Relaxed surfaces of Ir3Os7Si10La10 (P-4m2)

Miller indices refer to the conventional cell with roughly a = 4.2 Å, c = 36.5 Å. A slab's termination, or an adsorbate's site, needn't be the most stable one. Unless it was free, the lattice is the bulk crystal's, which may come from another functional.

A (001) slab (3 Ir, 10 La, 7 Os and 10 Si atoms), relaxed in r2SCAN:
30
Lattice="4.2131 0 0 0 4.2131 0 0 0 49.4882" pbc="T T F"
La 0 2.107 7.887
Si 2.107 0 8.956
Os 0 0 10.146
Os 2.107 2.107 10.148
Si 0 2.107 11.354
La 2.107 0 12.446
La 0 2.107 15.104
Si 2.107 0 16.195
Ir 0 0 17.435
Os 2.107 2.107 17.435
Si 0 2.107 18.674
La 2.107 0 19.754
La 0 2.107 22.424
Si 2.107 0 23.503
Ir 0 0 24.744
Os 2.107 2.107 24.744
Si 0 2.107 25.985
La 2.107 0 27.065
La 0 2.107 29.734
Si 2.107 0 30.814
Ir 0 0 32.053
Os 2.107 2.107 32.053
Si 0 2.107 33.294
La 2.107 0 34.384
La 0 2.107 37.042
Si 2.107 0 38.134
Os 0 0 39.342
Os 2.107 2.107 39.341
Si 0 2.107 40.532
La 2.107 0 41.601

A (100) slab (9 Ir, 30 La, 21 Os and 30 Si atoms), relaxed in r2SCAN with the first 30 atoms held:
90
Lattice="4.2131 0 0 0 36.5465 0 0 0 26.1729" pbc="T T F"
Ir 0 0 12.033
Si 2.107 1.242 12.033
La 2.107 4.995 12.033
Ir 0 7.315 12.033
Si 2.107 8.555 12.033
La 2.107 12.337 12.033
Os 0 14.622 12.033
Si 2.107 15.818 12.033
La 2.107 19.622 12.033
Os 0 21.924 12.033
Si 2.107 23.122 12.033
La 2.107 26.907 12.033
Ir 0 29.232 12.033
Si 2.107 30.471 12.033
La 2.107 34.227 12.033
Os 2.107 0 14.14
La 0 2.319 14.14
Si 0 6.075 14.14
Os 2.107 7.314 14.14
La 0 9.64 14.14
Si 0 13.424 14.14
Os 2.107 14.621 14.14
La 0 16.924 14.14
Si 0 20.728 14.14
Os 2.107 21.925 14.14
La 0 24.21 14.14
Si 0 27.992 14.14
Os 2.107 29.232 14.14
La 0 31.551 14.14
Si 0 35.305 14.14
La 2.107 12.84 7.387
La 2.107 20.181 7.377
La 2.107 5.434 7.563
La 2.107 27.366 7.552
La 2.107 34.694 7.554
Si 2.107 8.453 7.745
Si 2.107 15.786 7.696
Si 2.107 23.127 7.724
Si 2.107 1.168 7.753
Si 2.107 30.389 7.752
Os 0 14.682 7.923
Os 0 22.015 7.929
Ir 0 0.077 7.978
Ir 0 7.37 7.98
Ir 0 29.302 7.978
La 0 9.66 9.847
La 0 16.913 9.78
La 0 24.22 9.823
La 0 2.339 9.873
Si 0 13.376 9.934
Os 2.107 14.589 9.946
Si 0 20.68 9.93
Os 2.107 21.884 9.949
La 0 31.567 9.871
Si 0 6.031 9.967
Os 2.107 7.266 9.967
Si 0 27.948 9.963
Os 2.107 29.18 9.965
Si 0 35.268 9.963
Os 2.107 36.501 9.965
Ir 0 0.032 16.196
Si 2.107 1.27 16.223
Ir 0 7.352 16.195
Si 2.107 8.59 16.219
Os 0 14.668 16.225
Si 2.107 15.876 16.234
Os 0 21.956 16.227
Si 2.107 23.167 16.243
Ir 0 29.264 16.196
Si 2.107 30.5 16.224
La 2.107 4.972 16.354
La 2.107 12.339 16.386
La 2.107 19.627 16.39
La 2.107 26.885 16.356
La 2.107 34.205 16.357
Os 2.107 7.22 18.182
Os 2.107 29.123 18.182
Os 2.107 36.449 18.186
Os 2.107 14.586 18.253
Os 2.107 21.853 18.25
Si 0 6.119 18.453
Si 0 13.486 18.473
Si 0 20.748 18.472
Si 0 28.021 18.453
Si 0 35.351 18.46
La 0 1.754 18.762
La 0 9.065 18.764
La 0 16.438 18.773
La 0 23.702 18.782
La 0 30.97 18.767

A (115) slab (12 Ir, 40 La, 28 Os and 40 Si atoms), relaxed in r2SCAN:
120
Lattice="5.9583 0 0 2.9791 39.4655 0 0 0 25.7735" pbc="T T F"
Si 7.447 20.826 7.643
Si 4.473 13.1 7.829
Si 7.467 36.754 7.834
La 4.47 21.621 7.905
Si 1.504 5.502 8.046
La 1.494 13.811 7.981
Si 4.478 29.107 7.956
La 7.471 29.758 7.988
La 4.505 37.497 8.037
La 4.494 6.137 8.062
Os 2.908 19.271 8.732
Os 6.027 19.269 8.732
La 4.468 16.776 8.825
La 1.499 9.02 8.912
Os 3.066 11.501 8.89
Os 5.881 11.502 8.892
Ir 5.883 27.461 8.939
Ir 2.914 35.16 8.884
Os 6.062 35.179 8.897
La 7.434 24.871 8.996
Os 3.073 27.479 8.955
La 4.471 32.599 9.019
La 4.464 1.28 9.102
Ir 2.906 3.864 9.055
Os 6.057 3.885 9.071
Si 1.489 17.518 9.594
Si 4.458 25.59 9.638
Si 4.474 9.709 9.717
Si 7.452 33.328 9.677
Si 1.482 1.991 9.757
Si 4.468 19.754 10.504
Si 1.494 11.934 10.66
Si 7.433 27.762 10.741
Si 4.463 35.591 10.662
La 7.447 20.73 10.83
Si 4.456 4.165 10.858
La 4.471 12.915 11.017
La 7.423 36.606 11.045
La 4.435 28.752 11.173
La 1.453 5.152 11.285
Os 2.99 18.025 11.419
Os 5.942 18.021 11.417
Ir 2.972 25.97 11.513
Os 5.947 25.962 11.507
Os 2.98 33.827 11.521
Ir 5.953 33.831 11.522
Os 2.972 2.363 11.622
Ir 5.949 2.371 11.628
Os 2.966 10.188 11.551
Os 5.973 10.196 11.553
La 4.464 23.233 11.779
La 7.444 31.142 11.949
La 4.46 39.104 11.893
La 1.489 15.385 11.953
La 4.461 7.571 12.079
Si 7.444 24.211 12.271
Si 4.463 0.606 12.386
Si 4.466 16.363 12.383
Si 4.468 32.125 12.41
Si 1.484 8.53 12.523
Si 1.484 18.567 13.251
Si 4.466 10.734 13.391
Si 4.463 26.49 13.387
Si 7.447 34.437 13.363
Si 1.486 2.885 13.502
La 4.461 19.526 13.694
La 1.489 11.712 13.821
La 4.465 35.42 13.824
La 7.439 27.458 13.881
La 4.464 3.863 13.995
Ir 5.949 24.726 14.145
Os 2.965 16.909 14.223
Os 5.973 16.901 14.221
Os 2.971 24.733 14.151
Ir 2.972 1.126 14.261
Os 5.947 1.134 14.267
Ir 2.974 32.73 14.251
Os 5.959 32.734 14.252
Os 2.99 9.071 14.354
Os 5.942 9.075 14.356
La 7.41 21.944 14.49
La 7.414 37.81 14.601
La 4.443 29.956 14.728
La 4.47 14.182 14.758
La 1.488 6.366 14.944
Si 4.455 22.932 14.916
Si 4.454 38.8 15.033
Si 1.494 15.163 15.114
Si 7.442 30.97 15.112
Si 4.468 7.342 15.269
Si 7.44 25.105 16.016
Si 4.459 1.507 16.136
Si 4.474 17.389 16.057
Si 4.473 33.234 16.096
Si 1.489 9.579 16.179
Ir 2.905 23.233 16.719
Os 6.056 23.212 16.703
La 4.464 25.817 16.671
La 1.476 2.227 16.778
La 7.449 33.963 16.754
Os 6.052 39.084 16.819
Ir 8.862 39.102 16.835
La 4.467 10.321 16.948
Os 3.065 15.598 16.884
Os 5.88 15.597 16.882
La 1.498 18.078 16.861
Os 3.082 31.383 16.876
Ir 5.893 31.402 16.89
Os 2.908 7.826 17.041
Os 6.026 7.827 17.041
La 4.493 20.96 17.711
Si 7.461 21.595 17.728
La 7.484 29.065 17.736
La 1.493 13.287 17.792
La 4.492 36.804 17.784
Si 7.457 37.456 17.818
La 4.469 5.475 17.868
Si 4.472 13.999 17.945
Si 4.487 29.808 17.94
Si 1.488 6.27 18.13

A (111) slab (12 Ir, 40 La, 28 Os and 40 Si atoms), relaxed in r2SCAN with the first 44 atoms held:
120
Lattice="5.9583 0 0 2.9791 36.6677 0 0 0 27.713" pbc="T T F"
La 4.469 11.933 11.691
Si 1.49 13.017 11.779
Si 4.469 15.403 11.974
La 1.49 16.505 12.063
Ir 2.979 36.184 12.173
Os 5.958 36.184 12.173
La 4.469 19.194 12.283
Si 7.448 20.297 12.373
Si 4.469 22.683 12.567
La 7.448 23.767 12.655
Os 2.979 6.806 12.767
Ir 5.958 6.807 12.767
La 4.469 26.455 12.874
Si 7.448 27.536 12.963
Si 4.469 30.008 13.164
La 7.448 31.084 13.252
Os 2.979 14.089 13.361
Os 5.958 14.09 13.361
La 4.469 33.751 13.469
Si 7.448 34.825 13.557
Si 1.49 0.633 13.759
La 4.469 1.706 13.846
Os 2.979 21.369 13.954
Os 5.958 21.368 13.954
La 1.49 4.374 14.064
Si 4.469 5.45 14.151
Si 1.49 7.921 14.353
La 4.469 9.003 14.441
Os 2.979 28.651 14.548
Ir 5.958 28.651 14.548
La 1.49 11.691 14.66
Si 4.469 12.775 14.748
Si 1.49 15.161 14.943
La 4.469 16.263 15.033
Os 2.979 35.942 15.142
Ir 5.958 35.942 15.142
La 7.448 18.952 15.252
Si 4.469 20.055 15.342
Si 7.448 22.441 15.536
La 4.469 23.524 15.625
Ir 2.979 6.565 15.737
Os 5.958 6.564 15.737
La 7.448 26.212 15.844
Si 4.469 27.294 15.932
La 4.489 2.202 7.784
Si 1.499 1.525 7.909
La 1.494 5.166 8.027
Si 4.486 5.802 8.408
La 4.479 9.231 8.357
Si 1.485 8.606 8.667
La 1.497 12.3 8.671
Os 2.994 29.074 8.796
Ir 5.946 29.074 8.798
Si 4.474 13.127 8.902
La 4.471 16.571 8.97
Si 1.492 15.787 9.127
La 7.449 19.634 9.206
Os 0.108 0.181 9.29
Ir 2.903 0.164 9.281
Si 4.47 20.346 9.507
La 4.472 23.776 9.531
Si 7.45 23.01 9.69
La 7.481 26.853 9.66
Ir 2.98 7.084 9.819
Os 5.963 7.091 9.805
La 4.436 31.161 10
Si 4.464 27.712 10.065
La 7.446 34.412 10.077
Si 7.453 30.232 10.226
Os 2.978 14.339 10.296
Os 5.962 14.342 10.297
Si 4.468 35.242 10.508
Si 4.466 0.995 10.872
Os 2.984 21.608 10.889
Os 5.956 21.608 10.89
La 1.466 2.102 11.023
La 4.449 4.567 11.162
Si 1.485 5.69 11.2
Si 4.469 8.203 11.427
La 1.503 9.339 11.588
Ir 2.981 28.885 11.625
Os 5.955 28.885 11.614
Si 7.445 29.802 16.097
La 4.448 30.941 16.108
Os 2.986 13.849 16.343
Os 5.955 13.847 16.342
La 7.423 33.361 16.301
Si 4.465 34.468 16.445
Si 4.467 0.221 16.805
Os 2.985 21.133 16.938
Os 5.955 21.132 16.937
Si 1.495 5.178 17.09
La 1.488 1.049 17.244
La 4.437 4.255 17.313
Si 4.465 7.693 17.308
Ir 2.989 28.467 17.526
Os 5.953 28.463 17.543
La 1.522 8.545 17.66
Si 1.493 12.503 17.702
Si 4.472 14.967 17.904
La 4.474 11.593 18.041
Ir 2.902 35.302 18.034
Os 6.065 35.287 18.025
La 1.492 15.835 18.296
Si 7.45 19.804 18.305
Os 2.983 6.307 18.549
Ir 5.955 6.307 18.544
Si 4.472 22.291 18.481
La 4.47 18.901 18.661
Si 7.447 27.048 18.771
La 7.452 23.185 18.882
Si 4.488 29.826 18.887
La 4.485 26.32 18.962
Os 2.973 13.637 19.171
Os 5.972 13.638 19.172
La 7.458 30.371 19.344
Si 7.455 33.951 19.415
La 4.486 33.274 19.556
Os 2.968 20.969 19.754
Os 5.973 20.967 19.754

A (103) slab (9 Ir, 30 La, 21 Os and 30 Si atoms), relaxed in r2SCAN with the first 42 atoms held:
90
Lattice="4.2131 0 0 0 38.6704 0 0 0 29.5865" pbc="T T F"
Os 2.107 4.847 12.207
La 0 30.507 12.165
Si 2.107 37.09 12.213
Os 0 12.442 12.605
Si 0 18.901 12.609
La 2.107 25.429 12.638
La 0 7.045 12.967
Si 2.107 13.572 12.995
Os 2.107 20.033 13.001
La 2.107 1.967 13.44
Ir 0 27.626 13.398
Si 0 34.054 13.392
La 0 22.191 13.747
Si 2.107 28.798 13.803
Os 2.107 35.228 13.798
Ir 0 4.159 14.198
Si 0 10.621 14.204
La 2.107 17.168 14.239
Si 2.107 5.331 14.603
Os 2.107 11.753 14.595
La 0 37.42 14.556
Os 0 19.343 14.991
Si 0 25.766 14.983
La 2.107 32.347 15.031
La 0 13.929 15.348
Si 2.107 20.475 15.383
Os 2.107 26.938 15.389
Si 0 2.299 15.783
La 2.107 8.905 15.839
Ir 0 34.539 15.789
La 0 29.13 16.147
Os 2.107 3.47 16.188
Si 2.107 35.713 16.195
Os 0 11.065 16.586
Si 0 17.524 16.591
La 2.107 24.052 16.62
La 0 5.668 16.949
Si 2.107 12.195 16.977
Os 2.107 18.655 16.982
La 2.107 0.59 17.421
Ir 0 26.249 17.38
Si 0 32.677 17.374
Si 0 5.572 7.725
Os 2.107 6.431 8.433
Si 0 20.725 8.535
La 0 8.394 8.564
La 2.107 3.712 9.25
Os 2.107 21.632 9.182
La 0 23.549 9.265
Si 0 35.579 9.284
Os 2.107 36.498 9.926
La 0 38.445 9.998
Si 0 11.882 10.125
La 2.107 18.894 10.09
Ir 0 5.693 10.299
Os 2.107 12.909 10.661
La 0 14.809 10.671
Si 2.107 6.849 10.762
Si 0 27.484 10.927
La 2.107 33.857 10.882
Os 0 20.862 11.064
Si 2.107 21.993 11.524
Os 2.107 28.403 11.516
Si 0 3.732 11.763
La 2.107 10.232 11.762
Ir 0 35.928 11.853
Os 2.107 33.828 17.744
La 0 20.873 17.787
Si 2.107 27.381 17.833
Ir 0 2.741 18.062
Si 0 9.104 18.06
Os 2.107 10.235 18.523
Si 2.107 3.597 18.65
La 0 35.922 18.659
Si 0 24.246 18.828
Os 0 18.22 18.926
La 2.107 16.325 18.953
Os 2.107 25.398 19.292
La 2.107 31.232 19.362
La 0 12.196 19.491
Si 2.107 19.26 19.452
Ir 0 33.223 19.669
La 2.107 7.535 20.325
La 0 27.443 20.255
Si 2.107 34.118 20.261
Os 0 9.453 20.401
La 2.107 22.663 20.881
Si 2.107 10.357 21.051
Ir 0 24.647 21.165
Si 2.107 25.516 21.805

A (103) slab (15 Ir, 50 La, 35 Os and 50 Si atoms), relaxed in r2SCAN with the first 42 atoms held:
150
Lattice="4.2131 0 0 0 38.6704 0 0 0 37.55" pbc="T T F"
La 0 29.13 16.147
Os 2.107 3.47 16.188
Si 2.107 35.713 16.195
Os 0 11.065 16.586
Si 0 17.524 16.591
La 2.107 24.052 16.62
La 0 5.668 16.949
Si 2.107 12.195 16.977
Os 2.107 18.655 16.982
La 2.107 0.59 17.421
Ir 0 26.249 17.38
Si 0 32.677 17.374
La 0 20.814 17.729
Si 2.107 27.421 17.785
Os 2.107 33.851 17.78
Ir 0 2.782 18.18
Si 0 9.244 18.185
La 2.107 15.791 18.221
La 0 36.043 18.538
Si 2.107 3.954 18.585
Os 2.107 10.375 18.577
Os 0 17.966 18.973
Si 0 24.389 18.965
La 2.107 30.97 19.012
La 0 12.552 19.329
Si 2.107 19.098 19.365
Os 2.107 25.561 19.371
Si 0 0.922 19.765
La 2.107 7.528 19.821
Ir 0 33.162 19.77
La 0 27.753 20.129
Os 2.107 2.093 20.17
Si 2.107 34.336 20.176
Os 0 9.688 20.568
Si 0 16.147 20.573
La 2.107 22.675 20.601
La 0 4.291 20.93
Si 2.107 10.818 20.959
Os 2.107 17.278 20.964
Ir 0 24.872 21.361
Si 0 31.3 21.355
La 2.107 37.883 21.403
Si 0 5.874 7.876
Os 2.107 6.756 8.591
La 0 8.706 8.647
Si 0 21.168 8.633
La 2.107 4.002 9.295
Os 2.107 22.08 9.309
La 0 24.007 9.263
Si 0 35.788 9.434
La 2.107 19.277 10.022
Os 2.107 36.74 10.09
La 0 38.652 10.057
Si 0 11.968 10.166
Ir 0 5.969 10.436
La 0 14.898 10.636
Os 2.107 13.004 10.68
Si 2.107 7.071 10.947
La 2.107 34.041 10.919
Si 0 27.098 10.969
Os 0 21.227 11.145
Os 2.107 28.106 11.543
La 0 30.023 11.476
Si 2.107 22.238 11.685
Si 0 3.921 11.766
La 2.107 10.326 11.807
Ir 0 36.145 11.966
Os 2.107 5.017 12.275
Si 2.107 37.3 12.419
Si 0 19.167 12.493
Os 0 12.548 12.642
La 2.107 25.409 12.561
Si 2.107 13.69 13.002
Os 2.107 20.187 13.007
La 0 7.21 13.215
La 2.107 2.04 13.319
Si 0 34.183 13.387
Ir 0 27.641 13.468
Si 2.107 28.819 13.844
Os 2.107 35.301 13.837
La 2.107 17.272 14.044
La 0 22.323 13.951
Ir 0 4.191 14.202
Si 0 10.696 14.197
Os 2.107 11.819 14.588
Si 2.107 5.344 14.66
La 0 37.526 14.695
La 2.107 32.35 14.932
Os 0 19.336 14.95
Si 0 25.766 14.992
La 0 13.992 15.349
Si 2.107 20.453 15.4
Os 2.107 26.929 15.406
Si 0 2.308 15.755
Ir 0 34.538 15.795
La 2.107 8.948 15.853
La 0 19.396 21.701
Si 2.107 26.033 21.787
Os 2.107 32.476 21.757
Ir 0 1.426 22.143
Si 0 7.891 22.149
La 2.107 14.348 22.209
Si 2.107 2.59 22.562
Os 2.107 9.007 22.6
La 0 34.662 22.602
Si 0 22.993 22.891
La 2.107 29.501 22.87
Os 0 16.52 22.96
Si 2.107 17.643 23.348
Os 2.107 24.153 23.347
La 0 11.072 23.508
La 2.107 6.012 23.59
Ir 0 31.732 23.714
Si 0 38.211 23.693
Os 2.107 0.703 24.087
La 0 26.305 24.204
Si 2.107 32.861 24.171
La 2.107 21.157 24.361
Os 0 8.157 24.541
Si 0 14.652 24.558
Os 2.107 15.792 24.907
La 0 2.946 24.97
Si 2.107 9.174 25.058
Si 0 29.74 25.139
Ir 0 23.34 25.276
Os 2.107 30.892 25.599
La 0 18.028 25.704
Si 0 6.1 25.85
Si 2.107 24.455 25.792
La 2.107 36.91 25.823
Ir 0 0.207 26.008
Os 2.107 7.107 26.398
Si 2.107 1.192 26.557
Si 0 21.296 26.632
La 0 33.01 26.588
Os 0 15.375 26.874
La 2.107 13.484 26.952
Os 2.107 22.405 27.138
La 2.107 28.298 27.25
Si 2.107 16.421 27.371
La 0 9.042 27.526
Ir 0 30.256 27.479
Si 2.107 31.172 28.095
Os 0 6.227 28.224
La 0 24.438 28.194
La 2.107 4.3 28.27
La 2.107 19.652 28.779
Si 2.107 7.135 28.91
Ir 0 21.621 28.993
Si 2.107 22.514 29.642

A (101) slab (9 Ir, 30 La, 21 Os and 30 Si atoms), relaxed in r2SCAN with the first 34 atoms held:
90
Lattice="4.2131 0 0 0 36.7885 0 0 0 28.0574" pbc="T T F"
Os 0 13.561 11.73
Si 2.107 14.749 11.866
Si 0 34.349 12.005
Os 2.107 35.582 12.148
La 2.107 18.528 12.302
La 0 1.098 12.413
Os 0 20.815 12.566
Si 2.107 22.005 12.703
Si 0 4.829 12.843
Os 2.107 6.06 12.985
La 2.107 25.765 13.136
La 0 8.37 13.252
Ir 0 28.074 13.403
Si 2.107 29.306 13.545
Si 0 12.13 13.685
Os 2.107 13.319 13.822
La 2.107 33.037 13.975
La 0 15.606 14.086
Ir 0 35.341 14.24
Si 2.107 36.575 14.383
Si 0 19.386 14.522
Os 2.107 20.575 14.659
La 2.107 3.515 14.812
La 0 22.844 14.92
Ir 0 5.819 15.078
Si 2.107 7.051 15.22
Si 0 26.601 15.353
Os 2.107 27.834 15.495
La 2.107 10.808 15.653
La 0 30.137 15.761
Os 0 13.079 15.915
Si 2.107 14.267 16.052
Si 0 33.866 16.191
Os 2.107 35.1 16.333
La 2.107 19.994 7.689
Si 0 35.155 7.678
La 0 1.309 7.828
Os 2.107 36.17 8.136
Si 0 5.348 8.571
La 0 8.317 8.583
Os 0 21.642 8.55
Si 2.107 22.802 8.56
La 2.107 26.725 8.74
Os 2.107 6.418 8.958
Si 2.107 29.727 9.295
Si 0 12.623 9.368
La 0 15.604 9.406
Ir 0 28.622 9.391
La 2.107 33.625 9.456
Os 2.107 13.699 9.711
Ir 0 35.898 10.118
Si 2.107 0.36 10.286
Si 0 19.94 10.291
La 2.107 3.991 10.548
Os 2.107 21.093 10.489
La 0 23.48 10.743
Ir 0 6.334 10.947
Si 2.107 7.563 11.063
Si 0 27.042 11.194
La 2.107 11.275 11.328
Os 2.107 28.259 11.349
La 0 30.619 11.552
La 2.107 18.06 16.555
La 0 0.651 16.671
Os 0 20.368 16.731
Si 2.107 21.553 16.899
Si 0 4.314 16.992
Os 2.107 5.542 17.126
La 2.107 25.141 17.339
La 0 7.917 17.484
Ir 0 27.576 17.543
Si 2.107 28.775 17.742
Si 0 11.519 17.785
Os 2.107 12.723 17.984
Ir 0 34.995 18.311
La 2.107 33.008 18.495
La 0 14.932 18.576
Os 2.107 19.983 18.719
Si 2.107 36.051 18.664
Si 0 18.857 18.79
Ir 0 5.449 19.109
La 2.107 3.475 19.315
Si 2.107 6.51 19.45
La 0 21.761 19.479
Si 0 25.897 19.516
Os 2.107 27.061 19.453
Os 0 12.362 19.991
La 2.107 10.445 20.272
Si 2.107 13.38 20.409
La 0 28.702 20.368

A (201) slab (15 Ir, 50 La, 35 Os and 50 Si atoms), relaxed in r2SCAN with the first 54 atoms held:
150
Lattice="4.2131 0 0 0 73.2143 0 0 0 26.0002" pbc="T T F"
Si 0 35.125 11.245
La 2.107 70.657 11.183
Os 2.107 36.365 11.316
Ir 0 72.972 11.316
Si 2.107 0.997 11.388
La 0 38.68 11.45
La 2.107 4.745 11.604
Ir 0 7.06 11.737
Si 0 42.43 11.666
Os 2.107 43.667 11.737
Si 2.107 8.298 11.809
La 0 45.989 11.871
La 2.107 12.074 12.026
Si 0 49.767 12.089
Os 0 14.356 12.158
Si 2.107 15.55 12.227
Os 2.107 50.962 12.158
La 0 53.261 12.29
La 2.107 19.347 12.445
Si 0 57.059 12.509
Os 0 21.645 12.578
Si 2.107 22.842 12.647
Os 2.107 58.254 12.578
La 0 60.534 12.709
La 2.107 26.62 12.865
Si 0 64.31 12.927
Ir 0 28.941 12.998
Os 2.107 65.548 12.998
Si 2.107 30.178 13.07
La 0 67.863 13.132
La 2.107 33.928 13.286
Si 0 71.611 13.348
Ir 0 36.243 13.419
Os 2.107 72.851 13.419
Si 2.107 37.483 13.491
La 0 1.952 13.553
La 2.107 41.231 13.707
Si 0 5.701 13.769
Os 2.107 6.939 13.84
Ir 0 43.546 13.84
Si 2.107 44.784 13.912
La 0 9.26 13.974
La 2.107 48.56 14.129
Si 0 13.038 14.192
Os 2.107 14.233 14.261
Os 0 50.842 14.261
Si 2.107 52.035 14.33
La 0 16.532 14.393
La 2.107 55.833 14.548
Si 0 20.33 14.612
Os 2.107 21.525 14.681
Os 0 58.131 14.681
Si 2.107 59.328 14.75
La 0 23.806 14.812
La 2.107 13.272 7.322
La 0 53.362 7.632
Si 0 50.421 7.7
La 2.107 20.052 7.845
Si 2.107 16.122 8.044
Os 2.107 51.462 8.05
La 0 60.178 7.982
Os 0 14.965 8.099
Si 0 57.223 8.223
Si 2.107 23.003 8.302
La 2.107 27.388 8.415
Os 0 21.897 8.461
Os 2.107 58.333 8.474
La 0 67.585 8.496
Si 0 64.621 8.608
Si 2.107 30.391 8.804
La 2.107 34.697 8.804
La 0 1.624 8.879
Ir 0 29.29 8.957
Os 2.107 65.695 8.956
Si 0 71.866 9.023
La 0 8.889 9.248
Si 2.107 37.704 9.189
La 2.107 42.025 9.224
Ir 0 36.599 9.346
Os 2.107 72.948 9.344
Si 0 5.927 9.455
Si 2.107 45.035 9.627
La 2.107 48.969 9.639
Os 2.107 7.026 9.77
Ir 0 43.922 9.775
Si 0 13.371 9.929
Os 2.107 14.526 10.066
Os 0 51.218 10.073
La 0 16.936 10.183
Si 2.107 52.421 10.205
La 2.107 56.051 10.271
Si 0 20.518 10.414
Os 2.107 21.713 10.488
La 0 24.018 10.481
Os 0 58.39 10.494
Si 2.107 59.591 10.527
La 2.107 63.334 10.625
Si 0 27.806 10.849
Os 2.107 29.032 10.93
Ir 0 65.692 10.944
La 0 31.436 10.98
Si 2.107 66.93 11.002
Si 0 27.552 14.988
Os 2.107 28.778 15.061
La 2.107 63.047 15.068
Ir 0 65.439 15.055
Si 2.107 66.674 15.155
La 0 31.159 15.308
Si 0 34.864 15.429
Os 2.107 36.094 15.478
La 2.107 70.392 15.53
Ir 0 72.761 15.473
Si 2.107 0.781 15.57
La 0 38.49 15.682
La 2.107 4.346 15.823
Si 0 42.089 15.787
Ir 0 6.803 15.894
Os 2.107 43.324 15.893
Si 2.107 8.005 16.029
Os 2.107 50.57 16.249
Os 0 14.25 16.27
La 0 45.689 16.317
Si 0 49.445 16.372
Si 2.107 15.346 16.527
La 2.107 12.369 16.714
Os 0 21.54 16.697
Os 2.107 57.889 16.679
Si 0 56.776 16.807
Si 2.107 22.641 16.95
La 0 52.37 16.914
Os 2.107 65.166 17.021
La 2.107 19.669 17.133
Ir 0 28.771 17.053
Si 0 64.047 17.221
La 2.107 26.801 17.343
Si 2.107 29.835 17.348
La 0 59.696 17.342
Ir 0 36.146 17.467
Os 2.107 72.54 17.46
Si 2.107 37.231 17.73
La 0 66.964 17.731
Si 0 71.441 17.686
Os 2.107 6.386 17.831
La 2.107 34.194 17.798
Ir 0 43.179 17.889
Si 0 5.232 17.954
La 0 1.173 18.118
La 2.107 41.203 18.154
Si 2.107 44.206 18.227
La 0 8.089 18.641

A (201) slab (15 Ir, 50 La, 35 Os and 50 Si atoms), relaxed in r2SCAN with the first 60 atoms held:
150
Lattice="4.2131 0 0 0 73.2143 0 0 0 26.4194" pbc="T T F"
La 2.107 4.745 11.184
Si 0 42.43 11.247
Ir 0 7.06 11.318
Os 2.107 43.667 11.318
Si 2.107 8.298 11.389
La 0 45.989 11.452
La 2.107 12.074 11.607
Os 0 14.356 11.738
Si 0 49.767 11.669
Os 2.107 50.962 11.738
Si 2.107 15.55 11.807
La 0 53.261 11.871
La 2.107 19.347 12.026
Si 0 57.059 12.09
Os 0 21.645 12.159
Si 2.107 22.842 12.228
Os 2.107 58.254 12.159
La 0 60.534 12.29
La 2.107 26.62 12.445
Si 0 64.31 12.508
Ir 0 28.941 12.579
Os 2.107 65.548 12.579
Si 2.107 30.178 12.65
La 0 67.863 12.713
La 2.107 33.928 12.867
Si 0 71.611 12.929
Ir 0 36.243 13
Os 2.107 72.851 13
La 0 1.952 13.134
Si 2.107 37.483 13.072
Si 0 5.701 13.35
La 2.107 41.231 13.288
Os 2.107 6.939 13.421
Ir 0 43.546 13.421
Si 2.107 44.784 13.492
La 0 9.26 13.555
La 2.107 48.56 13.71
Si 0 13.038 13.773
Os 2.107 14.233 13.841
Os 0 50.842 13.842
Si 2.107 52.035 13.91
La 0 16.532 13.974
La 2.107 55.833 14.129
Si 0 20.33 14.193
Os 2.107 21.525 14.262
Os 0 58.131 14.262
Si 2.107 59.328 14.331
La 0 23.806 14.393
La 2.107 63.105 14.548
Si 0 27.582 14.611
Os 2.107 28.82 14.682
Ir 0 65.427 14.682
La 0 31.135 14.816
Si 2.107 66.664 14.754
Si 0 34.882 15.032
La 2.107 70.414 14.97
Os 2.107 36.122 15.103
Ir 0 72.729 15.103
Si 2.107 0.755 15.175
La 0 38.438 15.237
La 2.107 20.564 7.33
La 2.107 27.27 8.021
Os 0 22.254 8.109
Si 2.107 23.412 8.062
Si 0 64.846 8.149
La 0 67.792 8.099
Si 2.107 30.303 8.355
La 2.107 34.676 8.421
La 0 1.627 8.488
Ir 0 29.218 8.531
Os 2.107 65.892 8.538
Si 0 71.869 8.632
Si 2.107 37.682 8.805
La 2.107 41.999 8.797
La 0 8.934 8.88
Si 0 5.965 9.022
Ir 0 36.581 8.961
Os 2.107 72.952 8.96
La 2.107 49.371 9.105
Si 2.107 45 9.191
Os 2.107 7.046 9.344
La 0 16.224 9.273
Ir 0 43.896 9.347
Si 0 13.252 9.467
La 2.107 56.721 9.539
Si 2.107 52.302 9.609
Os 2.107 14.351 9.721
Os 0 51.193 9.736
Si 0 20.642 9.935
Si 2.107 59.663 10.043
La 2.107 63.41 10.007
Os 2.107 21.8 10.072
La 0 24.201 10.208
Os 0 58.537 10.177
Si 0 27.78 10.442
Os 2.107 29.006 10.515
La 0 31.394 10.525
Ir 0 65.741 10.532
Si 2.107 66.994 10.626
La 2.107 70.624 10.678
Si 0 35.099 10.851
Os 2.107 36.33 10.936
Si 2.107 1.015 10.986
La 0 38.736 10.969
Ir 0 72.993 10.952
Si 0 42.165 15.424
La 2.107 4.446 15.504
Ir 0 6.847 15.473
Os 2.107 43.397 15.479
Si 2.107 8.082 15.576
La 0 45.805 15.717
Si 0 49.398 15.806
Os 0 14.174 15.929
Os 2.107 50.607 15.931
La 2.107 11.859 15.96
Si 2.107 15.369 15.998
La 2.107 18.945 16.243
Os 2.107 57.854 16.245
Os 0 21.357 16.348
La 0 52.861 16.352
Si 0 56.73 16.374
Si 2.107 22.529 16.486
Os 2.107 65.171 16.635
Ir 0 28.836 16.666
Si 0 64.059 16.83
Si 2.107 29.919 16.949
La 0 59.677 16.875
La 2.107 26.879 16.987
Ir 0 36.118 17.09
Os 2.107 72.472 17.057
Si 0 71.352 17.247
La 0 66.99 17.316
Os 2.107 6.581 17.445
La 2.107 34.155 17.388
Si 2.107 37.191 17.378
Ir 0 43.425 17.465
Si 0 5.467 17.648
Si 2.107 44.503 17.741
La 0 1.06 17.761
La 2.107 41.459 17.779
Os 2.107 14.021 17.965
Os 0 50.373 17.956
La 0 8.385 18.145
Si 0 12.926 18.13
Os 2.107 20.918 18.31
Si 2.107 51.415 18.301
Si 0 19.759 18.369
La 2.107 48.478 18.366
La 0 15.884 18.559
La 0 22.612 19.085
